Relaxed surfaces of CuMg7Ca24O32 (Fmmm)

Miller indices refer to the conventional cell with roughly a = 13.2 Å, b = 18.8 Å, c = 13.2 Å. A slab's termination, or an adsorbate's site, needn't be the most stable one. Unless it was free, the lattice is the bulk crystal's, which may come from another functional.

A (010) slab (48 Ca, 2 Cu, 14 Mg and 64 O atoms, net moment 2 μB), relaxed in r2SCAN with the first 64 atoms held:
128
Lattice="9.3018 0 0 0.0127 9.3018 0 0 0 31.5937" pbc="T T F"
Ca 4.657 4.651 12.149
Mg 4.651 0 12.211
O 2.414 0.072 12.229
O 4.582 2.237 12.193
Mg 2.329 2.325 12.211
Ca 6.979 2.325 12.211
O 0.075 2.414 12.229
O 2.244 4.579 12.193
Mg 0.006 4.651 12.211
O 7.071 4.722 12.193
O 9.24 6.888 12.229
Ca 2.335 6.976 12.211
Mg 6.986 6.976 12.211
O 4.732 7.064 12.193
O 6.901 9.23 12.229
Ca 0 0 12.273
O 4.657 4.651 14.398
O 4.651 0 14.531
O 2.332 2.328 14.512
Ca 4.653 2.351 14.543
O 0.006 4.651 14.531
Ca 2.357 4.65 14.543
Ca 6.957 4.652 14.543
Ca 4.661 6.951 14.543
O 6.983 6.973 14.512
Ca 2.334 0 14.573
Ca 6.968 0 14.573
Ca 0.003 2.334 14.573
O 6.977 2.328 14.632
Ca 0.01 6.968 14.573
O 2.337 6.974 14.632
O 0 0 14.682
Mg 0 0 16.912
Ca 4.651 0 16.912
O 7.02 0.071 16.912
Ca 2.343 2.34 16.912
Mg 6.966 2.339 16.912
O 9.234 2.282 16.912
O 4.733 2.466 16.912
O 6.842 4.573 16.912
Ca 0.006 4.651 16.912
O 2.472 4.729 16.912
Cu 4.657 4.651 16.912
O 4.582 6.836 16.912
O 0.08 7.02 16.912
Mg 2.348 6.963 16.912
Ca 6.971 6.962 16.912
O 2.294 9.231 16.912
O 0 0 19.142
O 6.977 2.328 19.192
O 2.337 6.974 19.192
Ca 2.334 0 19.251
O 4.651 0 19.293
Ca 6.968 0 19.251
Ca 0.003 2.334 19.251
O 2.332 2.328 19.312
Ca 4.653 2.351 19.281
O 0.006 4.651 19.293
Ca 2.357 4.65 19.281
Ca 6.957 4.652 19.281
Ca 0.01 6.968 19.251
Ca 4.661 6.951 19.281
O 6.983 6.973 19.312
O 4.657 4.651 19.426
Ca 2.304 2.301 7.439
Ca 7.011 7.001 7.439
Ca 4.651 0 7.455
O 7.115 0.092 7.526
O 9.212 2.187 7.526
O 4.735 2.383 7.518
O 6.925 4.57 7.518
Ca 0.006 4.651 7.455
O 2.39 4.731 7.518
O 4.58 6.919 7.518
O 0.102 7.115 7.526
O 2.2 9.209 7.526
Cu 0 0 7.567
Mg 6.994 2.311 7.69
Mg 4.657 4.651 7.682
Mg 2.32 6.991 7.69
O 4.651 0 9.837
Ca 4.64 2.303 9.843
O 6.98 2.325 9.811
Ca 2.31 4.637 9.843
O 0.006 4.651 9.837
O 4.657 4.651 9.772
Ca 7.005 4.665 9.843
O 2.334 6.977 9.811
Ca 4.675 6.998 9.843
Ca 2.299 0.011 9.865
Ca 0.014 2.299 9.865
O 2.325 2.322 9.865
O 6.989 6.979 9.865
Ca 9.3 7.003 9.865
Ca 7.016 9.29 9.865
O 0 0 10.035
Ca 0 0 21.577
Mg 4.651 0 21.625
O 2.395 0.071 21.605
O 4.579 2.233 21.633
Mg 2.33 2.326 21.621
Ca 6.977 2.328 21.598
O 0.074 2.395 21.605
O 2.24 4.576 21.633
Mg 0.006 4.651 21.625
O 7.075 4.725 21.633
O 9.24 6.907 21.605
Ca 2.338 6.973 21.598
Mg 6.985 6.975 21.621
O 4.735 7.068 21.633
O 6.919 9.231 21.605
Ca 4.657 4.651 21.666
O 4.651 0 23.82
O 2.327 2.324 23.804
O 0.006 4.651 23.82
O 6.988 6.978 23.804
O 0 0 23.896
Ca 2.339 0.016 23.912
Ca 0.019 2.339 23.912
Ca 4.638 2.303 23.941
O 6.98 2.325 23.913
Ca 2.309 4.635 23.941
Ca 7.005 4.667 23.941
O 2.334 6.977 23.913
Ca 4.677 6.999 23.941
Ca 9.295 6.963 23.912
Ca 6.976 9.286 23.912
O 4.657 4.651 23.98

A (010) slab (48 Ca, 2 Cu, 14 Mg and 64 O atoms, net moment 2 μB), relaxed in r2SCAN with the first 64 atoms held:
128
Lattice="9.3018 0 0 0.0127 9.3018 0 0 0 31.6995" pbc="T T F"
Cu 0 0 12.273
Ca 4.651 0 12.273
O 7.117 0.078 12.273
O 9.226 2.185 12.273
Ca 2.314 2.311 12.273
Mg 6.993 2.312 12.273
O 4.725 2.369 12.273
O 6.939 4.58 12.273
Ca 0.006 4.651 12.273
O 2.376 4.722 12.273
Mg 4.657 4.651 12.273
O 4.59 6.932 12.273
Mg 2.322 6.989 12.273
Ca 7.001 6.991 12.273
O 0.088 7.117 12.273
O 2.198 9.223 12.273
O 4.657 4.651 14.503
Ca 2.3 0.001 14.642
Ca 7.002 -0.001 14.642
Ca 0.004 2.3 14.642
Ca 4.654 2.317 14.612
O 6.982 2.323 14.553
Ca 2.323 4.651 14.612
Ca 6.991 4.65 14.612
Ca 0.009 7.002 14.642
O 2.332 6.979 14.553
Ca 4.66 6.985 14.612
O 4.651 0 14.654
O 2.326 2.322 14.673
O 0.006 4.651 14.654
O 6.989 6.979 14.673
O 0 0 14.788
Ca 4.657 4.651 16.912
Ca 0 0 17.036
Mg 4.651 0 16.974
O 2.414 0.072 16.992
O 4.582 2.237 16.956
Mg 2.329 2.325 16.974
Ca 6.979 2.325 16.974
O 0.075 2.414 16.992
O 2.244 4.579 16.956
Mg 0.006 4.651 16.974
O 7.071 4.722 16.956
O 9.24 6.888 16.992
Ca 2.335 6.976 16.974
Mg 6.986 6.976 16.974
O 4.732 7.064 16.956
O 6.901 9.23 16.992
O 4.657 4.651 19.161
Ca 2.334 0 19.336
O 4.651 0 19.294
Ca 6.968 0 19.336
Ca 0.003 2.334 19.336
O 2.332 2.328 19.275
Ca 4.653 2.351 19.306
O 0.006 4.651 19.294
Ca 2.357 4.65 19.306
Ca 6.957 4.652 19.306
Ca 0.01 6.968 19.336
Ca 4.661 6.951 19.306
O 6.983 6.973 19.275
O 0 0 19.445
O 6.977 2.328 19.395
O 2.337 6.974 19.395
Ca 0 0 7.425
Ca 6.975 2.33 7.508
Ca 4.657 4.651 7.523
Ca 2.339 6.972 7.508
O 2.442 0.08 7.575
O 4.575 2.262 7.614
O 0.083 2.442 7.575
O 2.268 4.572 7.614
O 7.046 4.73 7.614
O 9.231 6.859 7.575
O 4.739 7.04 7.614
O 6.872 9.222 7.575
Mg 4.651 0 7.755
Mg 2.341 2.338 7.756
Mg 0.006 4.651 7.755
Mg 6.974 6.964 7.756
O 0 0 9.673
O 4.651 0 9.901
Ca 7.016 0.011 9.893
O 2.325 2.322 9.893
Ca 4.668 2.334 9.929
Ca 9.293 2.286 9.893
Ca 6.974 4.636 9.929
O 0.006 4.651 9.901
Ca 2.341 4.665 9.929
Ca 0.021 7.016 9.893
Ca 4.646 6.967 9.929
O 6.989 6.98 9.893
Ca 2.298 9.29 9.893
O 6.984 2.321 9.971
O 4.657 4.651 10.002
O 2.331 6.98 9.971
Mg 0 0 21.669
Ca 4.651 0 21.676
O 7.02 0.073 21.678
Ca 2.346 2.343 21.667
Mg 6.964 2.341 21.69
O 9.232 2.282 21.678
O 4.73 2.492 21.692
O 6.816 4.575 21.692
Ca 0.006 4.651 21.676
O 2.499 4.727 21.692
Cu 4.657 4.651 21.651
O 4.584 6.81 21.692
O 0.082 7.02 21.678
Mg 2.351 6.961 21.69
Ca 6.968 6.959 21.667
O 2.294 9.229 21.678
O 0 0 23.841
O 6.978 2.327 23.844
O 2.336 6.975 23.844
O 4.651 0 23.976
Ca 6.989 0.017 23.98
O 2.327 2.324 23.962
Ca 9.288 2.313 23.98
Ca 4.668 2.379 24.043
Ca 6.929 4.637 24.043
O 0.006 4.651 23.976
Ca 2.385 4.665 24.043
Ca 4.646 6.923 24.043
Ca 0.027 6.989 23.98
O 6.988 6.978 23.962
Ca 2.326 9.284 23.98
O 4.657 4.651 24.364

A (101) slab (72 Ca, 3 Cu, 21 Mg and 96 O atoms, net moment 3 μB), relaxed in r2SCAN with the first 64 atoms held:
192
Lattice="9.3018 0 0 0 18.8039 0 0 0 26.8658" pbc="T T F"
Ca 0.019 0 12.239
Mg 4.67 0 12.239
O 6.951 0 12.168
O 4.67 2.23 12.239
Ca 2.336 2.339 12.24
Ca 7.004 2.339 12.239
O 0.019 2.381 12.239
Ca 4.67 4.639 12.239
Mg 0.019 4.701 12.239
O 2.256 4.683 12.168
O 4.67 6.888 12.239
O 0.019 7.021 12.239
Ca 2.37 7.033 12.239
Ca 6.97 7.033 12.24
Ca 0.019 9.402 12.239
Cu 4.67 9.402 12.239
O 6.855 9.402 12.161
O 0.019 11.783 12.239
Ca 2.37 11.771 12.239
Ca 6.97 11.771 12.24
O 4.67 11.916 12.239
Mg 0.019 14.103 12.239
O 2.256 14.121 12.168
Ca 4.67 14.165 12.239
O 0.019 16.423 12.239
Ca 2.336 16.465 12.24
Ca 7.004 16.465 12.239
O 4.67 16.574 12.239
O 2.389 0 12.31
O 7.084 4.683 12.311
O 2.485 9.402 12.317
O 7.084 14.121 12.311
O 4.595 9.402 14.424
O 4.602 0 14.521
O 9.252 4.719 14.476
Ca 4.674 7.033 14.539
Ca 6.984 9.402 14.55
Ca 4.674 11.771 14.539
O 9.252 14.085 14.476
Mg 2.335 0 14.578
Ca 7.013 0 14.579
O 2.345 2.28 14.567
Ca 4.673 2.339 14.573
Ca 0.022 2.369 14.59
O 7.002 2.4 14.568
Ca 2.348 4.701 14.565
Mg 6.999 4.701 14.565
O 6.996 7.002 14.562
Ca 0.023 7.063 14.556
O 2.35 7.122 14.562
O 0.093 9.402 14.609
Mg 2.361 9.402 14.551
Ca 0.023 11.741 14.556
O 2.35 11.682 14.562
O 6.996 11.802 14.562
Ca 2.348 14.103 14.565
Mg 6.999 14.103 14.565
Ca 0.022 16.435 14.59
O 7.002 16.404 14.568
O 2.345 16.524 14.567
Ca 4.673 16.465 14.573
O 0.101 0 14.705
O 4.745 4.683 14.653
O 4.745 14.121 14.653
O 4.661 2.312 7.537
Ca 2.306 2.375 7.514
Ca 7.027 2.384 7.514
O 0.005 2.527 7.544
Ca 2.344 7.074 7.548
Ca 2.344 11.73 7.548
O 0.005 16.277 7.544
Ca 2.306 16.429 7.514
Ca 7.027 16.42 7.514
O 4.661 16.492 7.537
Ca 4.805 0 7.606
O 6.856 4.732 7.647
Ca 0.052 4.771 7.603
O 4.66 6.992 7.596
Ca 6.979 7.076 7.553
O 0.007 7.206 7.576
Ca 4.69 9.402 7.634
O 0.007 11.598 7.576
Ca 6.979 11.728 7.553
O 4.66 11.812 7.596
Ca 0.052 14.033 7.603
O 6.856 14.072 7.647
O 1.959 0 7.657
O 2.337 9.402 7.675
O 7.234 0 7.782
Cu 9.271 0 7.848
O 2.454 4.727 7.761
Mg 4.619 4.786 7.829
O 7.044 9.402 7.804
Mg 9.225 9.402 7.848
Mg 4.619 14.018 7.829
O 2.454 14.077 7.761
Ca 2.327 0 9.91
O 4.751 0 9.918
Mg 7.028 0 9.931
O 9.221 0 9.949
Ca 4.669 2.332 9.877
O 6.995 2.288 9.868
Ca 0.018 2.365 9.872
O 2.34 2.406 9.865
Mg 2.327 4.692 9.91
O 4.59 4.685 9.879
Ca 7.006 4.697 9.926
O 2.342 7.001 9.891
Ca 0.018 7.051 9.921
O 6.99 7.12 9.894
Ca 2.368 9.402 9.948
Mg 6.957 9.402 9.943
O 9.243 9.402 9.916
O 6.99 11.684 9.894
Ca 0.018 11.753 9.921
O 2.342 11.802 9.891
Mg 2.327 14.112 9.91
O 4.59 14.119 9.879
Ca 7.006 14.107 9.926
Ca 0.018 16.439 9.872
O 2.34 16.397 9.865
Ca 4.669 16.472 9.877
O 6.995 16.515 9.868
O 0.097 4.718 9.976
Ca 4.666 7.049 9.951
Ca 4.666 11.755 9.951
O 0.097 14.086 9.976
O 4.754 9.402 10.067
Cu 0.052 0 16.845
O 2.281 0 16.807
O 6.91 4.714 16.838
O 2.283 9.402 16.823
O 6.91 14.089 16.838
Ca 4.657 0 16.871
O 7.035 0 16.9
Ca 2.331 2.353 16.894
O 4.673 2.419 16.926
Ca 7.012 2.366 16.896
O 0.022 2.475 16.914
O 2.433 4.718 16.914
Mg 4.694 4.693 16.884
Ca 0.009 4.756 16.877
O 4.675 7.007 16.91
Ca 2.354 7.07 16.893
Ca 6.993 7.051 16.895
O 0.024 7.156 16.918
Mg 0.042 9.402 16.889
Ca 4.663 9.402 16.873
O 7.061 9.402 16.904
O 0.024 11.648 16.918
Ca 2.354 11.734 16.893
O 4.675 11.797 16.91
Ca 6.993 11.753 16.895
Ca 0.009 14.048 16.877
O 2.433 14.086 16.914
Mg 4.694 14.111 16.884
O 0.022 16.329 16.914
O 4.673 16.385 16.926
Ca 7.012 16.438 16.896
Ca 2.331 16.451 16.894
Mg 7.044 0 18.94
O 9.246 0 18.861
Mg 2.415 4.724 18.975
O 4.591 4.704 19.043
Mg 7.059 9.402 18.974
O 9.242 9.402 19.045
Mg 2.415 14.08 18.975
O 4.591 14.1 19.043
Ca 2.323 0 19.149
O 4.726 0 19.146
O 4.736 9.402 19.144
O 7.01 2.242 19.233
Ca 0.03 2.379 19.216
O 2.347 2.417 19.229
O 0.085 4.724 19.168
Ca 6.972 4.708 19.194
O 2.356 6.974 19.233
O 7.002 7.14 19.233
Ca 2.326 9.402 19.191
O 7.002 11.664 19.233
O 2.356 11.83 19.233
O 0.085 14.08 19.168
Ca 6.972 14.096 19.194
Ca 0.03 16.425 19.216
O 2.347 16.387 19.229
O 7.01 16.562 19.233
Ca 4.673 2.353 19.265
Ca 0.024 7.069 19.278
Ca 4.678 7.05 19.264
Ca 0.024 11.735 19.278
Ca 4.678 11.754 19.264
Ca 4.673 16.451 19.265
